Relaxed structures: Pm-3n Mo3Ge(100) on Im-3m K(100)

5 cells of Mo3Ge(100) on 4 of K(100), with [02-1] along [001]; the film is strained by −3.8% and −3.8% in the plane and +2.1% along its normal. The learned potential PET-MAD placed the film on the substrate, for up to three pairs of terminations. DFT then relaxed up to 6 Å on each side of the interface, with the rest of the substrate held and the rest of the film rigid, and the same atoms of each slab alone.

The interface (25 Ge, 20 K and 75 Mo atoms), relaxed in r2SCAN+rVV10:
120
Lattice="10.608 0 0 0 10.608 0 0 0 38.4" pbc="T T F"
K 0.001 5.303 6.772
K 5.305 5.303 6.772
K 0.001 10.607 6.772
K 5.305 10.607 6.772
K 2.653 2.647 9.422
K 7.957 2.647 9.422
K 2.653 7.951 9.422
K 7.957 7.951 9.422
K 0 0 12.07
K 5.304 0 12.07
K 0 5.304 12.07
K 5.304 5.304 12.07
K 8 2.756 14.507
K 2.718 7.738 14.586
K 7.906 8.02 14.774
K 2.458 2.827 17.81
K 6.569 4.992 17.925
K 4.662 9.316 17.94
K 8.934 0.653 17.956
K 0.282 6.986 17.951
Ge 3.52 0.719 20.389
Ge 7.764 2.832 20.377
Ge 1.4 4.946 20.393
Ge 5.638 7.08 20.4
Ge 9.892 9.192 20.404
Mo 0.874 0.714 20.621
Mo 6.175 0.711 20.619
Mo 5.114 2.837 20.617
Mo 10.413 2.825 20.617
Mo 4.047 4.95 20.619
Mo 9.353 4.953 20.616
Mo 2.991 7.078 20.606
Mo 8.289 7.071 20.614
Mo 1.932 9.194 20.609
Mo 7.24 9.2 20.617
Mo 8.825 0.711 21.576
Mo 2.461 2.831 21.579
Mo 6.703 4.953 21.573
Mo 0.341 7.071 21.576
Mo 4.58 9.201 21.575
Mo 2.475 0.18 22.99
Mo 4.57 1.24 22.99
Ge 0.339 1.771 23.03
Mo 6.718 2.301 22.989
Mo 8.811 3.362 22.989
Ge 4.583 3.892 23.03
Mo 0.351 4.424 22.99
Mo 2.446 5.483 22.99
Ge 8.825 6.014 23.028
Mo 4.594 6.545 22.991
Mo 6.69 7.604 22.99
Ge 2.461 8.135 23.024
Mo 8.839 8.666 22.991
Mo 0.328 9.726 22.992
Ge 6.704 10.256 23.03
Mo 8.826 0.71 24.191
Mo 2.461 2.831 24.192
Mo 6.704 4.953 24.19
Mo 0.34 7.074 24.19
Mo 4.582 9.196 24.19
Mo 0.87 0.71 25.515
Ge 3.522 0.709 25.516
Mo 6.173 0.711 25.514
Mo 5.113 2.831 25.515
Ge 7.765 2.831 25.516
Mo 10.416 2.832 25.514
Ge 1.4 4.953 25.516
Mo 4.051 4.954 25.514
Mo 9.356 4.953 25.515
Mo 2.991 7.075 25.515
Ge 5.644 7.074 25.516
Mo 8.294 7.076 25.514
Mo 1.93 9.197 25.514
Mo 7.234 9.196 25.515
Ge 9.887 9.196 25.516
Mo 8.828 0.709 26.75
Mo 2.463 2.83 26.75
Mo 6.706 4.952 26.75
Mo 0.341 7.074 26.75
Mo 4.584 9.195 26.75
Mo 2.47 0.183 28.04
Mo 4.573 1.234 28.039
Ge 0.342 1.772 27.972
Mo 6.713 2.305 28.04
Mo 8.816 3.356 28.039
Ge 4.585 3.894 27.972
Mo 0.348 4.426 28.04
Mo 2.451 5.478 28.039
Ge 8.829 6.016 27.972
Mo 4.592 6.548 28.04
Mo 6.694 7.599 28.039
Ge 2.464 8.137 27.972
Mo 8.835 8.67 28.04
Mo 0.329 9.721 28.039
Ge 6.707 10.259 27.972
Mo 8.828 0.709 29.262
Mo 2.463 2.83 29.262
Mo 6.706 4.952 29.262
Mo 0.342 7.074 29.262
Mo 4.585 9.195 29.262
Mo 0.866 0.717 30.417
Mo 6.177 0.703 30.42
Mo 5.109 2.839 30.417
Mo 10.42 2.825 30.42
Mo 4.056 4.947 30.42
Mo 9.352 4.96 30.417
Mo 2.987 7.082 30.417
Mo 8.299 7.068 30.42
Mo 1.934 9.19 30.42
Mo 7.23 9.203 30.417
Ge 3.519 0.71 30.865
Ge 7.762 2.832 30.865
Ge 1.397 4.954 30.865
Ge 5.64 7.075 30.865
Ge 9.884 9.197 30.865
Mo 8.822 0.715 31.634
Mo 2.457 2.836 31.634
Mo 6.701 4.958 31.634
Mo 0.336 7.079 31.634
Mo 4.579 9.201 31.634

The strained slab of Pm-3n Mo3Ge(100) alone (25 Ge and 75 Mo atoms), relaxed in r2SCAN+rVV10:
100
Lattice="10.608 0 0 0 10.608 0 0 0 25.6" pbc="T T F"
Ge 3.514 0.711 7.079
Ge 7.758 2.833 7.079
Ge 1.393 4.954 7.079
Ge 5.636 7.076 7.079
Ge 9.879 9.197 7.08
Mo 0.861 0.714 7.396
Mo 6.167 0.708 7.396
Mo 5.104 2.836 7.396
Mo 10.411 2.83 7.396
Mo 4.046 4.952 7.396
Mo 9.348 4.957 7.396
Mo 2.983 7.079 7.396
Mo 8.289 7.073 7.396
Mo 1.924 9.195 7.396
Mo 7.226 9.2 7.396
Mo 8.818 0.711 8.294
Mo 2.454 2.833 8.294
Mo 6.697 4.954 8.294
Mo 0.332 7.076 8.294
Mo 4.575 9.197 8.294
Mo 2.469 0.183 9.725
Mo 4.56 1.239 9.725
Mo 6.712 2.305 9.725
Mo 8.803 3.36 9.725
Mo 0.347 4.426 9.725
Mo 2.438 5.482 9.725
Mo 4.59 6.548 9.725
Mo 6.681 7.604 9.725
Mo 8.834 8.669 9.725
Mo 0.317 9.725 9.725
Ge 0.332 1.772 9.782
Ge 4.575 3.893 9.782
Ge 8.818 6.015 9.782
Ge 2.454 8.137 9.782
Ge 6.697 10.258 9.782
Mo 8.818 0.711 10.937
Mo 2.454 2.833 10.937
Mo 6.697 4.954 10.937
Mo 0.332 7.076 10.937
Mo 4.575 9.197 10.937
Mo 0.862 0.711 12.258
Ge 3.515 0.711 12.259
Mo 6.166 0.712 12.257
Mo 5.106 2.833 12.258
Ge 7.758 2.832 12.259
Mo 10.409 2.833 12.257
Ge 1.393 4.954 12.259
Mo 4.044 4.955 12.257
Mo 9.349 4.954 12.258
Mo 2.984 7.076 12.258
Ge 5.636 7.075 12.259
Mo 8.287 7.077 12.257
Mo 1.922 9.198 12.257
Mo 7.227 9.197 12.258
Ge 9.879 9.197 12.259
Mo 8.82 0.71 13.492
Mo 2.455 2.832 13.492
Mo 6.699 4.953 13.492
Mo 0.334 7.075 13.492
Mo 4.577 9.197 13.492
Ge 0.335 1.774 14.715
Ge 4.578 3.895 14.715
Ge 8.821 6.017 14.715
Ge 2.456 8.138 14.715
Ge 6.7 10.26 14.715
Mo 2.463 0.184 14.783
Mo 4.565 1.236 14.781
Mo 6.706 2.306 14.783
Mo 8.809 3.357 14.781
Mo 0.341 4.428 14.783
Mo 2.444 5.479 14.781
Mo 4.584 6.549 14.783
Mo 6.687 7.601 14.781
Mo 8.828 8.671 14.783
Mo 0.322 9.722 14.781
Mo 8.821 0.71 16.005
Mo 2.456 2.832 16.005
Mo 6.699 4.953 16.005
Mo 0.334 7.075 16.005
Mo 4.577 9.196 16.005
Mo 0.858 0.718 17.16
Mo 6.17 0.705 17.163
Mo 5.101 2.84 17.16
Mo 10.413 2.826 17.163
Mo 4.048 4.948 17.163
Mo 9.345 4.961 17.16
Mo 2.98 7.083 17.16
Mo 8.291 7.069 17.163
Mo 1.927 9.191 17.163
Mo 7.223 9.205 17.16
Ge 3.512 0.712 17.608
Ge 7.755 2.833 17.608
Ge 1.39 4.955 17.608
Ge 5.633 7.076 17.608
Ge 9.876 9.198 17.608
Mo 8.815 0.716 18.377
Mo 2.45 2.837 18.377
Mo 6.693 4.959 18.377
Mo 0.329 7.081 18.377
Mo 4.572 9.202 18.377

The interface (25 Ge, 20 K and 75 Mo atoms), relaxed in r2SCAN+rVV10:
120
Lattice="10.608 0 0 0 10.608 0 0 0 38.4" pbc="T T F"
K 0.001 5.303 7.072
K 5.305 5.303 7.072
K 0.001 10.607 7.072
K 5.305 10.607 7.072
K 2.653 2.647 9.722
K 7.957 2.647 9.722
K 2.653 7.951 9.722
K 7.957 7.951 9.722
K 0 0 12.37
K 5.304 0 12.37
K 0 5.304 12.37
K 5.304 5.304 12.37
K 8.044 2.541 14.842
K 2.511 7.95 14.825
K 2.667 2.701 15.106
K 7.924 8.095 17.805
K 5.743 1.526 18.013
K 10.181 4.106 17.988
K 3.984 5.872 18.002
K 1.349 10.312 18.002
Mo 8.999 0.682 20.165
Mo 2.659 2.789 20.159
Mo 6.93 4.905 20.169
Mo 0.533 7.047 20.167
Mo 4.788 9.146 20.169
Ge 0.532 1.728 20.973
Ge 4.787 3.856 20.961
Ge 2.66 8.096 20.979
Ge 9.034 5.977 21.056
Ge 6.895 10.218 21.053
Mo 2.653 0.139 21.281
Mo 4.781 1.207 21.332
Mo 6.896 2.263 21.302
Mo 9.031 3.322 21.302
Mo 0.538 4.38 21.324
Mo 2.667 5.445 21.29
Mo 4.776 6.505 21.334
Mo 6.906 7.559 21.283
Mo 9.021 8.635 21.276
Mo 0.543 9.688 21.34
Mo 9.028 0.673 22.534
Mo 2.66 2.793 22.53
Mo 6.897 4.91 22.535
Mo 0.542 7.037 22.535
Mo 4.778 9.156 22.535
Mo 1.061 0.68 23.756
Ge 3.717 0.669 23.787
Mo 6.381 0.663 23.762
Mo 0.017 2.779 23.756
Mo 5.301 2.805 23.757
Ge 7.963 2.792 23.785
Ge 1.601 4.914 23.787
Mo 4.258 4.903 23.756
Mo 9.546 4.921 23.76
Mo 3.18 7.045 23.759
Ge 5.844 7.036 23.791
Mo 8.502 7.026 23.75
Mo 2.139 9.146 23.758
Mo 7.425 9.166 23.75
Ge 10.082 9.155 23.791
Mo 9.023 0.67 25.064
Mo 2.659 2.792 25.061
Mo 6.903 4.914 25.065
Mo 0.537 7.034 25.066
Mo 4.781 9.157 25.066
Mo 2.659 0.139 26.305
Mo 4.78 1.2 26.305
Ge 0.538 1.731 26.305
Mo 6.902 2.261 26.305
Mo 9.023 3.322 26.305
Ge 4.781 3.853 26.305
Mo 0.537 4.382 26.305
Mo 2.659 5.443 26.305
Ge 9.024 5.974 26.305
Mo 4.78 6.504 26.305
Mo 6.902 7.565 26.305
Ge 2.659 8.096 26.305
Mo 9.023 8.625 26.305
Mo 0.537 9.687 26.305
Ge 6.902 10.217 26.305
Mo 9.024 0.671 27.589
Mo 2.659 2.792 27.589
Mo 6.902 4.914 27.589
Mo 0.537 7.035 27.589
Mo 4.78 9.157 27.589
Ge 3.723 0.671 28.734
Ge 7.966 2.793 28.734
Ge 1.601 4.914 28.734
Ge 5.844 7.036 28.734
Ge 10.087 9.158 28.734
Mo 1.066 0.677 28.789
Mo 6.374 0.669 28.786
Mo 0.009 2.791 28.786
Mo 5.309 2.799 28.789
Mo 4.252 4.912 28.786
Mo 9.552 4.92 28.789
Mo 3.188 7.042 28.789
Mo 8.495 7.034 28.786
Mo 2.131 9.156 28.786
Mo 7.431 9.163 28.789
Mo 9.025 0.671 30.21
Mo 2.66 2.793 30.21
Mo 6.904 4.914 30.21
Mo 0.539 7.036 30.21
Mo 4.782 9.157 30.21
Mo 2.665 0.143 31.101
Mo 4.773 1.195 31.099
Mo 6.908 2.265 31.101
Mo 9.017 3.316 31.099
Mo 0.543 4.386 31.101
Mo 2.652 5.438 31.099
Mo 4.787 6.508 31.101
Mo 6.895 7.559 31.099
Mo 9.03 8.629 31.101
Mo 0.53 9.681 31.099
Ge 0.535 1.73 31.336
Ge 4.778 3.851 31.336
Ge 9.021 5.973 31.336
Ge 2.656 8.095 31.336
Ge 6.9 10.216 31.336

The strained slab of Pm-3n Mo3Ge(100) alone (25 Ge and 75 Mo atoms), relaxed in r2SCAN+rVV10:
100
Lattice="10.608 0 0 0 10.608 0 0 0 25.6" pbc="T T F"
Mo 9.015 0.656 7.207
Mo 2.65 2.777 7.207
Mo 6.893 4.899 7.208
Mo 0.528 7.02 7.207
Mo 4.771 9.141 7.208
Ge 0.526 1.721 8.104
Ge 4.769 3.843 8.102
Ge 9.012 5.965 8.103
Ge 2.647 8.086 8.103
Ge 6.891 10.208 8.101
Mo 2.652 0.133 8.335
Mo 4.764 1.186 8.334
Mo 6.896 2.255 8.335
Mo 9.007 3.307 8.334
Mo 0.531 4.377 8.335
Mo 2.642 5.429 8.334
Mo 4.774 6.498 8.335
Mo 6.885 7.551 8.335
Mo 9.017 8.62 8.335
Mo 0.52 9.672 8.334
Mo 9.012 0.659 9.566
Mo 2.648 2.781 9.566
Mo 6.891 4.902 9.566
Mo 0.526 7.024 9.566
Mo 4.769 9.145 9.566
Mo 1.05 0.664 10.785
Ge 3.708 0.659 10.825
Mo 6.367 0.653 10.785
Mo 0.002 2.775 10.786
Mo 5.293 2.786 10.785
Ge 7.951 2.781 10.825
Ge 1.587 4.902 10.825
Mo 4.245 4.896 10.785
Mo 9.536 4.908 10.785
Mo 3.171 7.029 10.785
Ge 5.83 7.024 10.825
Mo 8.488 7.018 10.786
Mo 2.124 9.14 10.785
Ge 10.073 9.145 10.825
Mo 7.415 9.151 10.785
Mo 9.012 0.659 12.107
Mo 2.647 2.781 12.107
Mo 6.891 4.902 12.107
Mo 0.526 7.024 12.107
Mo 4.769 9.145 12.107
Mo 2.647 0.128 13.34
Mo 4.769 1.189 13.34
Ge 0.526 1.72 13.34
Mo 6.89 2.249 13.34
Mo 9.012 3.311 13.34
Ge 4.769 3.841 13.34
Mo 0.525 4.371 13.34
Mo 2.647 5.432 13.34
Ge 9.013 5.963 13.34
Mo 4.769 6.493 13.34
Mo 6.89 7.554 13.34
Ge 2.648 8.085 13.34
Mo 9.012 8.614 13.34
Mo 0.525 9.675 13.34
Ge 6.891 10.206 13.34
Mo 9.012 0.659 14.625
Mo 2.647 2.781 14.625
Mo 6.89 4.903 14.625
Mo 0.526 7.024 14.625
Mo 4.769 9.146 14.625
Mo 1.054 0.666 15.824
Ge 3.711 0.66 15.77
Mo 6.362 0.658 15.821
Mo 5.298 2.788 15.824
Ge 7.954 2.782 15.77
Mo 10.605 2.78 15.821
Ge 1.589 4.903 15.77
Mo 4.241 4.901 15.821
Mo 9.541 4.909 15.824
Mo 3.176 7.031 15.824
Ge 5.832 7.025 15.77
Mo 8.484 7.023 15.821
Mo 2.119 9.144 15.821
Ge 10.076 9.146 15.77
Mo 7.419 9.152 15.824
Mo 9.014 0.66 17.245
Mo 2.649 2.782 17.245
Mo 6.892 4.903 17.245
Mo 0.527 7.025 17.245
Mo 4.77 9.146 17.245
Mo 2.654 0.132 18.136
Mo 4.762 1.183 18.134
Mo 6.897 2.254 18.136
Mo 9.005 3.305 18.134
Mo 0.532 4.375 18.136
Mo 2.64 5.427 18.134
Mo 4.775 6.497 18.136
Mo 6.883 7.548 18.134
Mo 9.018 8.618 18.136
Mo 0.518 9.67 18.134
Ge 0.523 1.719 18.371
Ge 4.766 3.84 18.371
Ge 9.01 5.962 18.371
Ge 2.645 8.083 18.371
Ge 6.888 10.205 18.371
